Relaxed structures from a DFT study of these cases:
- a regular As-As bond near the interface of Al2O3 on As-terminated In0.5Ga0.5As(001)
- a regular As-As bond with added H near the interface of Al2O3 on As-terminated In0.5Ga0.5As(001)

They can include metastable forms and reference structures, such as a clean host or a free molecule. Learned potentials proposed many of the starting structures, and made any amorphous part.

A periodic cell (Al58As56Ga24H5In24O81, net moment 1 μB), relaxed in r2SCAN:
248
Lattice="11.849 0 0 0 11.7451 0 -0.5169 -0.4714 31.2563" pbc="T T T"
As 0.908 0.704 0.214
As 4.106 4.693 0.2
As 8.093 7.694 0.245
As 7.986 2.049 0.277
As 10.6 4.766 0.387
H 5.229 5.691 0.439
As 0.626 6.449 0.514
As 3.45 9.317 0.634
As 9.579 9.657 0.641
In 11.768 2.708 1.567
In 5.695 2.882 1.643
In 5.771 8.679 1.556
Ga 2.621 11.428 1.604
Ga 8.53 11.71 1.737
Ga 8.962 5.878 1.838
Ga 2.589 5.684 1.899
In 11.655 8.564 1.883
As 4.076 1.263 2.995
As 10.067 1.339 3.121
As 7.345 4.359 3.09
As 4.155 7.151 3.175
As 7.238 10.135 3.196
As 1.39 4.072 3.286
As 1.361 10.087 3.291
As 10.091 7.227 3.497
Ga 8.655 2.786 4.557
In 5.623 11.616 4.618
Ga 2.816 2.676 4.661
In 5.681 5.663 4.67
Ga 2.772 8.598 4.658
In 11.56 11.566 4.668
In 11.678 5.591 4.76
Ga 8.612 8.696 4.752
As 1.391 1.245 6.112
As 7.282 1.319 6.057
As 4.132 4.157 6.147
As 9.979 4.177 6.139
As 1.413 7.141 6.142
As 7.244 7.174 6.143
As 4.081 10.114 6.118
As 9.998 10.126 6.187
In 5.726 2.724 7.627
In 11.63 2.72 7.563
Ga 2.751 5.658 7.57
Ga 8.632 5.696 7.573
In 5.659 8.649 7.602
In 11.62 8.6 7.596
Ga 2.724 11.543 7.607
Ga 8.62 11.608 7.571
As 10.014 1.279 9.038
As 1.358 4.222 9.022
As 4.084 7.128 9.043
As 7.263 10.134 9.036
As 4.097 1.266 9.081
As 7.283 4.248 9.081
As 9.989 7.142 9.056
As 1.365 10.073 9.075
Ga 2.733 2.785 10.484
Ga 8.677 2.765 10.483
In 11.574 5.637 10.5
Ga 2.715 8.562 10.509
Ga 8.604 8.643 10.482
In 11.596 11.547 10.512
In 5.654 5.696 10.556
In 5.703 11.565 10.565
As 1.334 1.351 11.923
As 9.959 10.101 11.949
As 7.311 1.358 11.98
As 4.056 4.221 12.036
As 10.021 4.156 12.016
As 1.313 7.098 11.967
As 7.238 7.194 11.997
As 4.128 10 11.956
Ga 2.734 -0.185 13.219
Ga 8.684 -0.093 13.42
Ga 8.586 5.647 13.366
In 11.49 8.538 13.359
In -0.215 2.726 13.548
In 5.755 2.831 13.487
Ga 2.646 5.666 13.484
In 5.678 8.616 13.596
As 1.22 10.209 14.586
As 4.157 1.161 14.712
As 9.923 7.038 14.848
As 7.424 10.164 14.895
As 7.252 4.375 15.016
As 3.96 7.105 14.986
As 10.034 1.298 15.07
As 1.356 4.168 15.102
Ga 2.507 8.789 16.043
In 5.776 -0.161 16.337
Ga 2.889 2.528 16.277
Ga 8.709 2.947 16.435
Ga 8.702 8.559 16.387
In 11.551 11.337 16.41
In 11.467 5.662 16.453
In 5.621 5.781 16.622
As 0.636 7.891 17.438
As 6.531 8.077 17.478
As 3.58 10.531 17.483
As 1.895 0.591 17.683
As 4.58 3.532 17.704
H 8.48 0.349 17.756
As 7.362 1.374 17.813
As 10.577 9.389 17.901
As 9.997 4.513 18.319
H 1.14 7.699 18.855
H 3.622 10.033 18.914
Al 3.064 3.991 19.407
O 9.695 -0.194 19.736
O 1.462 4.692 19.768
O 6.919 5.949 19.844
Al 6.947 7.908 19.845
O 0.069 1.996 19.921
Al -0.121 3.8 19.887
Al 8.678 5.778 19.986
Al 1.62 1.066 20.067
Al 7.523 1.788 20.247
O 6.966 9.705 20.171
O 4.66 0.357 20.315
O 2.813 2.447 20.431
O 8.804 7.554 20.41
Al 10.466 1.107 20.505
O 3.871 5.194 20.545
Al 8.424 10.702 20.492
O 9.191 2.378 20.552
Al 4.526 1.983 20.741
O 6.126 2.813 20.721
Al 5.79 10.92 20.816
Al 5.512 5.817 20.878
Al 2.185 5.87 21.042
O 7.274 0.218 21.063
O 5.474 7.589 21.066
O 1.216 -0.106 21.268
O 2.682 7.555 21.407
O 11.217 3.864 21.633
O 8.79 5.012 21.623
O 0.435 6.418 21.601
Al 9.893 8.279 21.665
O -0.251 8.927 21.836
O 9.189 9.912 21.875
Al 9.373 3.376 22.043
Al 4.183 8.363 22.036
O 4.797 10.085 22.076
O 10.583 0.797 22.283
O 6.261 5.18 22.408
Al 1.13 7.888 22.384
Al 0.699 10.436 22.374
O 4.388 2.714 22.465
Al 6.184 3.379 22.463
O 2.044 4.824 22.528
Al 0.231 5.033 22.65
O 7.817 2.616 22.654
Al 2.777 3.314 22.93
Al 7.953 5.947 22.933
O 9.337 7.204 22.998
O 1.994 9.436 23.028
Al 9.775 10.889 23.223
Al 11.457 1.918 23.354
O 1.298 2.486 23.366
Al 4.822 11.018 23.639
O 5.921 0.797 23.73
O 10.124 3.047 23.708
O 4.145 7.752 23.732
O 11.451 10.75 23.817
O 8.519 0.073 24.016
Al 7.51 1.524 24.015
O 1.27 7.345 24.087
O 3.575 0.555 24.167
O 7.129 7.131 24.211
O 6.116 3.193 24.307
O -0.366 5.208 24.334
O 8.329 4.899 24.405
O 6.182 10.078 24.411
Al 4.686 1.964 24.492
O 9.1 9.488 24.531
Al 8.85 7.764 24.625
Al 2.621 8.605 24.577
O 3.295 3.342 24.689
Al 5.444 7.225 24.798
Al 9.982 4.349 24.935
O 3.808 9.998 24.877
O -0.003 1.412 25.021
Al 7.772 10.503 24.993
Al 6.707 4.637 25.136
Al 1.535 2.39 25.279
O 5.163 5.524 25.297
Al 0.842 6.148 25.328
Al -0.109 -0.278 25.407
Al 3.055 -0.278 25.715
O 7.919 1.69 25.819
Al 3.655 4.668 25.872
O 2.493 5.919 25.948
O 1.388 10.755 25.931
O 9.608 6.993 25.953
Al 5.376 9.882 26.03
O 2.495 1.318 26.329
O 4.986 1.981 26.299
O 0.998 3.686 26.285
O 5.374 8.125 26.329
O 2.272 8.454 26.33
O 10.34 0.057 26.489
O 9.883 3.485 26.471
Al 9.556 1.693 26.615
O 7.167 10.286 26.624
Al 6.596 2.33 26.821
O 6.84 4.093 26.777
O 0.318 6.751 26.907
O 4.456 11.134 26.909
Al 10.599 7.578 27.261
O 11.172 9.276 27.269
Al 1.167 9.571 27.349
O 3.548 3.878 27.488
Al 2.164 6.995 27.499
Al 3.534 2.057 27.587
Al 1.133 3.678 28.019
Al 10.663 10.849 28.008
Al 5.237 7.636 28.061
O 3.866 6.54 28.245
Al 9.724 3.717 28.347
Al 7.74 10.025 28.29
O 9.415 1.94 28.384
Al 6.785 4.863 28.368
O 6.62 6.598 28.41
O 8.457 8.465 28.361
O 0.511 11.153 28.362
O 6.938 2.035 28.482
O 1.891 2.154 28.656
O -0.464 4.118 28.713
O 1.703 5.336 28.703
O 1.796 8.463 28.667
O 9.092 11.124 28.747
Al 4.788 11.232 28.682
O 8.494 4.932 28.761
O 10.372 6.769 28.845
O 4.729 9.172 28.796
O 4.498 1.353 28.933
Al 3.655 4.918 29.013
O 6.583 11.169 29.038
Al 8.469 6.865 29.109
O 5.458 4.121 29.245
O 3.009 11.054 29.207
Al 8.04 0.811 29.253
Al 1.58 0.471 29.377
Al -0.06 5.752 29.371
Al 3.082 9.287 29.601
Al 5.699 2.38 29.76
H 9.514 9.392 30.477

A periodic cell (Al58As56Ga24H5In24O81, net moment 1 μB), relaxed in r2SCAN:
248
Lattice="11.849 0 0 0 11.7451 0 -0.5169 -0.4714 31.2563" pbc="T T T"
As 0.918 0.708 0.217
As 4.106 4.685 0.192
As 8.101 7.699 0.249
As 7.972 2.054 0.269
As 10.609 4.773 0.389
H 5.225 5.689 0.424
As 0.634 6.453 0.509
As 3.46 9.322 0.632
As 9.589 9.662 0.638
In 11.777 2.713 1.566
In 5.781 8.682 1.553
Ga 2.632 11.432 1.604
In 5.702 2.891 1.652
Ga 8.531 11.713 1.733
Ga 8.973 5.884 1.843
Ga 2.597 5.68 1.895
In 11.667 8.568 1.883
As 4.089 1.265 2.999
As 10.074 1.34 3.115
As 7.357 4.365 3.095
As 4.167 7.148 3.168
As 7.249 10.135 3.196
As 1.4 4.072 3.288
As 1.375 10.089 3.294
As 10.106 7.232 3.5
Ga 8.668 2.785 4.556
In 5.64 11.618 4.62
Ga 2.828 2.676 4.663
In 5.692 5.669 4.675
Ga 2.79 8.594 4.656
In 11.572 11.571 4.664
In 11.692 5.594 4.762
Ga 8.627 8.7 4.754
As 1.406 1.244 6.115
As 7.302 1.316 6.06
As 4.148 4.155 6.149
As 9.997 4.174 6.138
As 1.433 7.137 6.143
As 7.261 7.176 6.146
As 4.106 10.105 6.117
As 10.018 10.129 6.189
In 5.744 2.721 7.627
In 11.648 2.723 7.569
Ga 2.767 5.651 7.577
Ga 8.65 5.693 7.571
In 11.644 8.601 7.594
In 5.69 8.654 7.615
Ga 2.744 11.531 7.599
Ga 8.647 11.612 7.578
As 1.378 4.215 9.037
As 4.104 7.128 9.041
As 10.018 7.136 9.048
As 4.121 1.246 9.071
As 10.038 1.281 9.05
As 7.305 4.242 9.08
As 1.387 10.072 9.075
As 7.305 10.134 9.051
Ga 2.749 2.745 10.479
Ga 8.696 2.768 10.496
In 11.591 5.639 10.511
In 5.67 5.688 10.547
Ga 2.736 8.559 10.511
Ga 8.665 8.646 10.491
In 11.632 11.554 10.521
In 5.737 11.567 10.57
As 1.366 1.333 11.959
As 7.345 1.35 11.997
As 4.085 4.176 12.004
As 10.046 4.153 12.031
As 1.333 7.101 11.973
As 7.278 7.184 11.97
As 4.153 10.001 11.952
As 10.037 10.087 11.977
Ga 2.777 11.538 13.261
Ga 8.771 -0.082 13.417
Ga 2.63 5.579 13.427
Ga 8.613 5.66 13.366
In 11.607 8.589 13.438
In 5.772 2.813 13.501
In 5.722 8.6 13.546
In -0.201 2.715 13.576
As 1.352 10.216 14.737
As 4.105 1.231 14.753
As 9.937 7.084 14.839
As 3.978 7.026 14.861
As 7.397 10.233 14.851
As 7.288 4.37 15.018
As 10.092 1.259 15.108
As 1.352 4.184 15.123
Ga 2.661 8.69 16.097
In 5.76 -0.029 16.3
Ga 8.781 8.746 16.268
Ga 2.753 2.474 16.408
Ga 8.765 2.949 16.431
In 5.488 5.648 16.522
In 11.472 5.711 16.456
In -0.108 11.477 16.578
As 4.696 9.527 17.398
As 0.682 7.915 17.471
As 6.585 7.895 17.497
As 4.541 3.483 17.744
H 8.473 0.345 17.756
As 2.106 0.514 17.765
As 7.384 1.399 17.808
As 10.606 9.436 17.898
As 9.982 4.556 18.317
H 1.094 7.671 18.908
H 4.343 9.648 18.872
Al 3.024 3.991 19.434
O 9.677 -0.19 19.736
O 1.432 4.715 19.769
O 6.905 5.97 19.846
Al -0.154 3.822 19.891
Al 6.928 7.913 19.921
Al 1.575 1.094 20.044
O 0.022 2.03 19.958
Al 8.667 5.782 20.004
O 6.944 9.71 20.149
Al 7.503 1.8 20.247
O 4.642 0.379 20.303
O 8.768 7.57 20.42
Al 10.442 1.113 20.511
O 9.168 2.389 20.55
O 3.847 5.212 20.546
Al 8.402 10.711 20.49
O 2.773 2.498 20.552
Al 4.511 2.002 20.734
O 6.114 2.834 20.716
Al 5.757 10.932 20.794
Al 5.491 5.813 20.88
O 7.248 0.222 21.048
Al 2.159 5.885 21.047
O 5.457 7.592 21.08
O 1.159 -0.069 21.27
O 2.661 7.569 21.406
O 11.177 3.901 21.633
O 8.758 5.017 21.631
O 0.415 6.434 21.611
Al 9.872 8.295 21.676
O -0.276 8.942 21.839
O 9.157 9.922 21.878
Al 9.356 3.383 22.045
Al 4.154 8.377 22.039
O 4.782 10.092 22.065
O 10.53 0.798 22.292
O 6.242 5.186 22.408
Al 1.107 7.904 22.387
Al 0.681 10.455 22.369
O 4.403 2.704 22.478
Al 6.175 3.382 22.465
O 2.023 4.821 22.518
O 7.803 2.613 22.653
Al 0.215 5.041 22.654
Al 2.745 3.274 22.836
Al 7.933 5.952 22.944
O 9.315 7.21 22.999
O 1.976 9.45 23.023
Al 9.758 10.913 23.216
O 1.265 2.481 23.34
Al 11.431 1.91 23.354
Al 4.81 11.024 23.633
O 5.906 0.795 23.736
O 10.107 3.051 23.708
O 4.123 7.759 23.73
O 11.432 10.763 23.816
O 8.495 0.076 24.022
Al 7.489 1.53 24.021
O 1.248 7.361 24.091
O 3.554 0.556 24.15
O 7.109 7.131 24.216
O 6.113 3.193 24.31
O -0.384 5.218 24.337
O 8.314 4.903 24.409
O 6.164 10.072 24.404
Al 4.66 1.975 24.466
O 9.083 9.49 24.532
O 3.259 3.336 24.649
Al 8.833 7.769 24.631
Al 2.6 8.616 24.577
Al 5.419 7.223 24.795
Al 9.969 4.351 24.935
O 3.791 10.004 24.871
O -0.014 1.42 25.02
Al 7.752 10.501 24.988
Al 6.69 4.642 25.137
Al 1.532 2.405 25.248
O 5.14 5.52 25.284
Al 0.827 6.155 25.328
Al -0.12 -0.268 25.405
Al 3.039 -0.269 25.703
O 7.904 1.696 25.822
Al 3.624 4.659 25.84
O 2.48 5.927 25.94
O 1.374 10.757 25.929
O 9.594 6.996 25.956
Al 5.357 9.882 26.024
O 2.477 1.325 26.314
O 4.964 1.99 26.282
O 0.99 3.694 26.268
O 5.355 8.124 26.325
O 2.26 8.46 26.331
O 10.328 0.064 26.488
O 9.869 3.489 26.471
Al 9.54 1.697 26.614
O 7.148 10.282 26.62
Al 6.573 2.337 26.811
O 6.825 4.101 26.776
O 0.307 6.754 26.911
O 4.441 11.14 26.9
Al 10.587 7.583 27.264
O 11.16 9.279 27.271
Al 1.155 9.576 27.349
O 3.532 3.881 27.467
Al 2.155 7.001 27.494
Al 3.519 2.061 27.569
Al 1.12 3.678 28.002
Al 10.65 10.853 28.005
Al 5.223 7.638 28.057
O 3.853 6.545 28.246
Al 9.71 3.721 28.343
Al 7.725 10.027 28.284
O 9.399 1.944 28.385
Al 6.771 4.868 28.366
O 6.608 6.603 28.414
O 8.448 8.469 28.361
O 0.497 11.158 28.363
O 6.919 2.037 28.472
O 1.878 2.156 28.644
O -0.476 4.12 28.703
O 1.695 5.331 28.697
O 1.785 8.467 28.668
O 9.076 11.127 28.742
Al 4.774 11.237 28.672
O 8.48 4.934 28.764
O 10.362 6.77 28.846
O 4.719 9.176 28.789
O 4.48 1.357 28.92
Al 3.638 4.916 28.996
O 6.57 11.175 29.032
Al 8.459 6.868 29.109
Al 8.023 0.815 29.243
O 5.441 4.123 29.234
O 2.998 11.056 29.202
Al 1.572 0.476 29.369
Al -0.067 5.752 29.363
Al 3.074 9.29 29.597
Al 5.681 2.382 29.748
H 9.524 9.389 30.472

A periodic cell (Al58As56Ga24H5In24O81, net moment 1 μB), relaxed in r2SCAN:
248
Lattice="11.849 0 0 0 11.7451 0 -0.5169 -0.4714 31.2563" pbc="T T T"
As 0.914 0.704 0.218
As 4.1 4.697 0.198
As 8.098 7.692 0.247
As 7.99 2.036 0.279
As 10.605 4.768 0.391
H 5.226 5.693 0.429
As 0.631 6.451 0.516
As 3.46 9.321 0.631
As 9.586 9.657 0.641
In 11.773 2.71 1.57
In 5.705 2.884 1.631
In 5.781 8.683 1.554
Ga 2.632 11.432 1.603
Ga 8.54 11.709 1.739
Ga 8.967 5.879 1.842
Ga 2.594 5.69 1.903
In 11.665 8.569 1.882
As 4.088 1.269 2.995
As 10.076 1.342 3.128
As 7.352 4.358 3.091
As 4.166 7.158 3.178
As 7.248 10.135 3.201
As 1.397 4.075 3.291
As 1.373 10.091 3.293
As 10.102 7.231 3.497
Ga 8.666 2.791 4.562
In 5.633 11.621 4.619
Ga 2.829 2.68 4.661
In 5.694 5.669 4.671
Ga 2.786 8.605 4.663
In 11.575 11.572 4.671
In 11.687 5.597 4.763
Ga 8.626 8.698 4.755
As 1.409 1.248 6.119
As 7.293 1.321 6.061
As 4.147 4.161 6.149
As 9.993 4.182 6.148
As 1.426 7.145 6.145
As 7.263 7.173 6.149
As 4.096 10.121 6.129
As 10.014 10.129 6.19
In 5.742 2.729 7.631
In 11.65 2.727 7.566
Ga 2.767 5.662 7.57
Ga 8.651 5.701 7.588
In 11.639 8.607 7.601
In 5.686 8.657 7.601
Ga 2.739 11.55 7.621
Ga 8.637 11.612 7.571
As 10.032 1.282 9.038
As 1.379 4.228 9.028
As 4.108 7.135 9.036
As 7.29 10.138 9.044
As 4.116 1.275 9.095
As 7.302 4.245 9.094
As 10.013 7.152 9.071
As 1.377 10.079 9.092
Ga 2.75 2.795 10.499
Ga 8.699 2.759 10.492
In 11.6 5.644 10.51
Ga 2.748 8.567 10.506
Ga 8.639 8.66 10.5
In 11.601 11.555 10.527
In 5.668 5.701 10.554
In 5.727 11.567 10.568
As 1.344 1.359 11.929
As 7.347 1.339 11.994
As 10.044 4.156 12.019
As 1.363 7.095 11.968
As 7.263 7.196 11.991
As 4.146 10.01 11.96
As 9.984 10.111 11.998
As 4.082 4.234 12.052
Ga 2.746 -0.174 13.224
Ga 8.613 5.655 13.357
In 11.582 8.565 13.36
Ga 8.707 -0.087 13.482
In 5.789 2.823 13.471
Ga 2.673 5.67 13.515
In -0.196 2.736 13.564
In 5.715 8.622 13.576
As 1.29 10.213 14.63
As 4.168 1.186 14.687
As 10.004 7.035 14.799
As 7.294 4.352 15.002
As 3.966 7.175 14.999
As 7.377 10.201 14.95
As 10.082 1.306 15.119
As 1.376 4.165 15.132
Ga 8.865 8.656 16.241
Ga 2.66 8.949 16.172
Ga 2.883 2.477 16.29
In 5.574 -0.217 16.394
Ga 8.698 2.915 16.469
In 5.514 5.657 16.493
In 11.511 5.7 16.479
In -0.196 11.37 16.456
H 5.894 8.815 17.102
As 0.701 7.924 17.44
As 6.869 7.723 17.478
H 8.399 0.304 17.739
As 2.024 0.512 17.743
As 4.564 3.498 17.724
As 7.297 1.347 17.783
As 10.612 9.401 17.884
As 3.679 10.4 17.893
As 9.982 4.526 18.301
H 1.111 7.7 18.883
Al 3.037 3.997 19.408
O 9.67 -0.204 19.727
O 1.436 4.702 19.754
O 0.051 1.989 19.9
Al -0.139 3.791 19.876
O 6.914 5.934 19.862
Al 6.948 7.889 19.912
Al 8.674 5.753 20.012
Al 1.618 1.07 20.078
O 6.93 9.689 20.103
Al 7.492 1.78 20.207
O 4.597 0.396 20.367
O 8.782 7.542 20.424
Al 10.445 1.101 20.488
O 9.162 2.37 20.538
O 2.786 2.481 20.463
O 3.851 5.199 20.538
Al 8.384 10.698 20.467
O 6.119 2.827 20.724
Al 5.717 10.908 20.739
Al 4.507 2.021 20.764
Al 5.496 5.797 20.887
O 7.218 0.202 21.007
Al 2.158 5.874 21.035
O 5.462 7.577 21.06
O 1.184 -0.079 21.293
O 2.66 7.552 21.402
O 11.201 3.855 21.619
O 8.784 4.997 21.64
O 0.407 6.418 21.6
Al 9.873 8.284 21.675
O -0.275 8.931 21.835
O 9.148 9.911 21.86
Al 9.36 3.352 22.041
Al 4.158 8.365 22.02
O 4.786 10.075 22.052
O 10.55 0.8 22.271
O 6.254 5.177 22.415
Al 1.108 7.888 22.38
Al 0.683 10.438 22.374
O 4.384 2.74 22.476
Al 6.184 3.374 22.472
O 2.024 4.828 22.52
Al 0.21 5.025 22.644
O 7.811 2.607 22.665
Al 2.761 3.319 22.922
Al 7.946 5.937 22.947
O 9.323 7.2 23.001
O 1.977 9.434 23.02
Al 9.752 10.899 23.203
Al 11.448 1.906 23.345
O 1.281 2.494 23.36
Al 4.814 11.021 23.614
O 5.906 0.801 23.728
O 10.12 3.041 23.704
O 4.131 7.749 23.718
O 11.425 10.752 23.807
O 8.502 0.073 24.012
Al 7.493 1.523 24.026
O 1.253 7.347 24.083
O 3.561 0.557 24.153
O 7.117 7.124 24.212
O 6.112 3.189 24.316
O -0.381 5.207 24.33
O 8.32 4.892 24.416
O 6.168 10.078 24.395
Al 4.671 1.965 24.491
O 9.084 9.486 24.516
Al 8.836 7.765 24.628
Al 2.608 8.605 24.569
O 3.278 3.341 24.686
Al 5.427 7.22 24.788
Al 9.975 4.336 24.934
O 3.795 9.999 24.858
O -0.008 1.401 25.009
Al 7.757 10.499 24.982
Al 6.696 4.634 25.145
Al 1.522 2.387 25.272
O 5.15 5.52 25.294
Al 0.826 6.149 25.322
Al -0.125 -0.285 25.4
Al 3.043 -0.279 25.7
O 7.902 1.682 25.828
Al 3.64 4.666 25.869
O 2.477 5.916 25.94
O 1.375 10.75 25.92
O 9.595 6.998 25.955
Al 5.36 9.879 26.014
O 2.484 1.315 26.321
O 4.972 1.98 26.298
O 0.981 3.679 26.281
O 5.358 8.122 26.317
O 2.264 8.453 26.323
O 10.329 0.056 26.486
O 9.871 3.477 26.472
Al 9.54 1.687 26.62
O 7.153 10.275 26.613
Al 6.58 2.328 26.828
O 6.827 4.09 26.784
O 0.307 6.753 26.902
O 4.443 11.13 26.897
Al 10.589 7.579 27.263
O 11.164 9.276 27.265
Al 1.159 9.57 27.343
O 3.533 3.875 27.484
Al 2.152 6.994 27.492
Al 3.519 2.054 27.583
Al 1.12 3.674 28.014
Al 10.654 10.847 28.005
Al 5.226 7.633 28.05
O 3.855 6.537 28.235
Al 9.712 3.713 28.348
Al 7.729 10.02 28.279
O 9.401 1.936 28.388
Al 6.773 4.862 28.374
O 6.61 6.598 28.408
O 8.452 8.463 28.356
O 0.502 11.152 28.358
O 6.923 2.036 28.49
O 1.88 2.15 28.651
O -0.476 4.115 28.712
O 1.691 5.332 28.699
O 1.788 8.462 28.662
O 9.08 11.12 28.74
Al 4.777 11.229 28.67
O 8.483 4.929 28.764
O 10.365 6.766 28.845
O 4.721 9.168 28.786
O 4.485 1.349 28.927
Al 3.64 4.917 29.009
O 6.573 11.167 29.025
Al 8.461 6.864 29.108
O 5.442 4.121 29.243
O 2.999 11.049 29.198
Al 8.026 0.804 29.252
Al 1.573 0.468 29.373
Al -0.07 5.747 29.374
Al 3.076 9.284 29.595
Al 5.68 2.379 29.765
H 9.52 9.392 30.475

A periodic cell (Al58As56Ga24H5In24O81, charge +1), relaxed in r2SCAN:
248
Lattice="11.849 0 0 0 11.7451 0 -0.5169 -0.4714 31.2563" pbc="T T T"
As 0.904 0.72 0.216
As 4.133 4.704 0.218
As 7.96 2.071 0.265
As 8.099 7.733 0.254
As 10.627 4.817 0.404
H 5.246 5.719 0.436
As 0.651 6.484 0.515
As 3.447 9.335 0.64
As 9.58 9.69 0.647
In 11.782 2.737 1.563
In 5.77 8.709 1.561
Ga 2.62 11.451 1.601
In 5.703 2.916 1.692
Ga 8.508 -0.009 1.757
Ga 2.605 5.7 1.912
Ga 8.98 5.923 1.854
In 11.665 8.594 1.89
As 4.075 1.286 3.004
As 10.066 1.372 3.114
As 7.363 4.402 3.107
As 4.16 7.179 3.185
As 7.229 10.16 3.21
As 1.394 4.096 3.295
As 1.366 10.119 3.299
As 10.105 7.267 3.512
Ga 8.662 2.817 4.567
In 5.622 11.649 4.632
Ga 2.821 2.704 4.668
In 5.687 5.697 4.684
Ga 2.773 8.626 4.666
In 11.558 11.598 4.666
In 11.69 5.623 4.765
Ga 8.62 8.732 4.761
As 1.392 1.275 6.115
As 7.288 1.35 6.066
As 9.989 4.215 6.148
As 4.083 10.143 6.129
As 4.138 4.185 6.153
As 1.418 7.17 6.154
As 7.251 7.21 6.151
As 10.004 10.162 6.195
Ga 8.626 -0.106 7.578
In 5.733 2.756 7.633
In 11.639 2.754 7.571
Ga 2.76 5.686 7.575
Ga 8.636 5.734 7.583
In 11.625 8.635 7.601
In 5.665 8.682 7.612
Ga 2.721 11.573 7.613
As 10.02 1.312 9.039
As 1.37 4.252 9.031
As 4.091 7.158 9.047
As 7.269 10.167 9.048
As 4.102 1.297 9.085
As 7.292 4.279 9.084
As 9.993 7.186 9.07
As 1.367 10.105 9.083
Ga 2.739 2.811 10.495
Ga 8.688 2.798 10.484
In 11.583 5.671 10.502
Ga 2.722 8.593 10.51
Ga 8.604 8.682 10.505
In 11.6 11.584 10.514
In 5.705 -0.149 10.573
In 5.668 5.732 10.554
As 1.338 1.378 11.932
As 7.319 1.394 11.98
As 10.032 4.186 12.016
As 4.075 4.256 12.036
As 1.32 7.133 11.966
As 7.249 7.215 12.013
As 4.134 10.026 11.959
As 9.964 10.154 11.97
Ga 2.737 -0.164 13.217
Ga 8.667 -0.052 13.445
Ga 8.61 5.671 13.376
In 11.496 8.571 13.36
In -0.203 2.768 13.549
In 5.766 2.861 13.492
Ga 2.654 5.697 13.478
In 5.686 8.644 13.596
As 1.221 10.236 14.589
As 4.162 1.188 14.699
As 9.937 7.07 14.852
As 7.431 10.181 14.908
As 7.277 4.396 15.036
As 3.971 7.13 14.981
As 10.054 1.347 15.094
As 1.373 4.197 15.097
Ga 2.506 8.8 16.034
In 5.77 -0.136 16.318
Ga 2.902 2.552 16.266
In 11.483 5.682 16.441
Ga 8.714 8.576 16.401
In 11.56 11.356 16.427
Ga 8.668 2.931 16.462
In 5.616 5.799 16.633
As 0.646 7.902 17.444
As 6.537 8.091 17.472
As 3.592 10.54 17.464
As 1.911 0.603 17.67
As 4.59 3.546 17.693
H 8.469 0.341 17.771
As 7.351 1.365 17.838
As 10.591 9.403 17.917
As 9.99 4.48 18.261
H 1.161 7.716 18.856
H 3.645 10.052 18.896
Al 3.06 3.971 19.398
O 9.683 -0.216 19.73
O 1.451 4.669 19.747
O 6.896 5.929 19.819
Al 6.938 7.892 19.839
O 0.064 1.966 19.907
Al -0.123 3.763 19.863
Al 8.648 5.746 19.961
Al 1.621 1.042 20.06
O 6.962 9.685 20.174
O 4.658 0.333 20.314
Al 7.517 1.774 20.282
O 2.813 2.425 20.413
O 8.805 7.517 20.388
Al 10.463 1.079 20.501
O 9.194 2.36 20.535
O 3.858 5.175 20.536
Al 8.419 10.681 20.497
O 6.106 2.794 20.72
Al 4.514 1.953 20.756
Al 5.785 10.896 20.823
Al 5.498 5.799 20.868
Al 2.173 5.85 21.03
O 7.27 0.195 21.07
O 5.468 7.57 21.059
O 1.216 -0.131 21.256
O 2.677 7.532 21.403
O 11.202 3.863 21.597
O 8.774 4.989 21.596
O 0.426 6.402 21.587
Al 9.892 8.248 21.65
O -0.256 8.906 21.832
O 9.185 9.877 21.868
Al 9.373 3.36 22.025
Al 4.176 8.341 22.035
O 4.79 10.061 22.077
O 10.582 0.772 22.274
O 6.254 5.162 22.395
Al 1.126 7.867 22.382
Al 0.695 10.415 22.368
O 4.373 2.694 22.469
Al 6.172 3.363 22.46
O 2.029 4.798 22.511
O 7.81 2.589 22.627
Al 0.218 5.015 22.634
Al 2.763 3.297 22.937
Al 7.945 5.926 22.918
O 9.329 7.178 22.985
O 1.988 9.414 23.026
Al 9.767 10.84 23.23
Al 11.447 1.883 23.358
O 1.285 2.462 23.368
Al 4.815 10.996 23.64
O 5.914 0.779 23.716
O 10.123 3.03 23.685
O 4.141 7.731 23.731
O 11.448 10.73 23.815
O 8.514 0.044 24.005
Al 7.508 1.497 23.996
O 1.268 7.318 24.083
O 3.57 0.534 24.165
O 7.124 7.104 24.207
O 6.115 3.175 24.298
O -0.37 5.187 24.322
O 8.326 4.874 24.385
O 6.176 10.06 24.412
Al 4.679 1.945 24.484
O 9.092 9.462 24.525
Al 8.845 7.737 24.617
Al 2.615 8.583 24.575
O 3.286 3.326 24.689
Al 5.439 7.206 24.797
Al 9.979 4.329 24.919
O 3.801 9.977 24.878
O -0.021 1.394 25.029
Al 7.766 10.482 24.994
Al 6.706 4.623 25.127
Al 1.522 2.372 25.281
O 5.16 5.504 25.293
Al 0.84 6.119 25.325
Al -0.116 -0.301 25.407
Al 3.049 -0.297 25.713
O 7.92 1.673 25.799
Al 3.655 4.649 25.872
O 2.492 5.9 25.949
O 9.605 6.969 25.946
O 1.382 10.738 25.934
Al 5.369 9.862 26.031
O 2.488 1.3 26.325
O 4.982 1.965 26.289
O 0.99 3.673 26.285
O 5.372 8.104 26.331
O 2.264 8.434 26.329
O 10.328 0.027 26.484
O 9.879 3.466 26.455
Al 9.556 1.67 26.602
O 7.162 10.269 26.626
Al 6.596 2.315 26.798
O 6.843 4.079 26.768
O 0.317 6.722 26.907
O 4.451 11.117 26.908
Al 10.6 7.553 27.254
O 11.169 9.252 27.265
Al 1.161 9.55 27.349
O 3.55 3.859 27.486
Al 2.162 6.978 27.495
Al 3.529 2.039 27.58
Al 1.124 3.659 28.02
Al 10.654 10.823 28.005
Al 5.234 7.617 28.064
O 3.863 6.52 28.249
Al 9.718 3.703 28.32
Al 7.732 10.009 28.291
O 9.411 1.925 28.372
Al 6.783 4.844 28.363
O 6.618 6.579 28.424
O 8.451 8.452 28.363
O 0.5 11.131 28.367
O 6.935 2.011 28.458
O 1.886 2.136 28.652
O -0.474 4.101 28.712
O 1.702 5.306 28.714
O 1.794 8.443 28.668
O 9.086 11.108 28.75
Al 4.782 11.215 28.68
O 8.491 4.91 28.765
O 10.367 6.752 28.842
O 4.725 9.154 28.797
O 4.491 1.336 28.929
Al 3.648 4.896 29.011
O 6.579 11.156 29.041
Al 8.467 6.852 29.109
Al 8.036 0.797 29.24
O 5.459 4.097 29.243
O 3.001 11.039 29.203
Al 1.572 0.455 29.369
Al -0.068 5.733 29.373
Al 3.077 9.273 29.598
Al 5.705 2.355 29.734
H 9.497 9.426 30.478
